Relaxed structures from a DFT study of the gas-phase reaction HfCpCl3 + SiH3OH → Hf(OSiH3)CpCl2 + HCl; second reactant: a molecular model of a lone silanol, in its smallest model, surface modeled: silica

They can include metastable forms and fragments. Learned potentials proposed many of the starting structures.

The reactants' complex (5 C, 3 Cl, 9 H, 1 Hf, 1 O and 1 Si atoms, singlet), relaxed in ωB97X-D3(BJ):
20
pbc="F F F"
Hf 0.799 -0.128 0.763
C 1.663 1.979 -0.22
H 2.663 2.296 0.073
C 1.347 1.121 -1.303
H 2.06 0.659 -1.985
C -0.058 0.926 -1.311
H -0.608 0.29 -2.005
C -0.608 1.659 -0.23
H -1.658 1.689 0.06
C 0.457 2.306 0.448
H 0.366 2.914 1.348
Cl -0.326 0.214 2.899
Cl 2.921 -0.136 1.814
Cl 1.34 -2.092 -0.539
O -1.19 -1.281 0.64
H -1.669 -1.072 1.458
Si -1.726 -2.589 -0.298
H -3.177 -2.67 0.014
H -1.064 -3.847 0.09
H -1.531 -2.238 -1.717
